Relaxed crystal structures

Zr5O2N4 (C2/m), no spin, relaxed in r2SCAN:
{"group": "C2/m", "cell": {"a": 5.574, "b": 9.573, "c": 5.542, "beta": 108.88}, "sites": [["Zr", "2a", 0, 0, 0], ["Zr", "4g", 0, 0.3357, 0], ["Zr", "4h", 0, 0.1762, 0.5], ["O", "4i", 0.2366, 0, 0.7473], ["N", "8j", 0.2415, 0.1727, 0.2405]]}
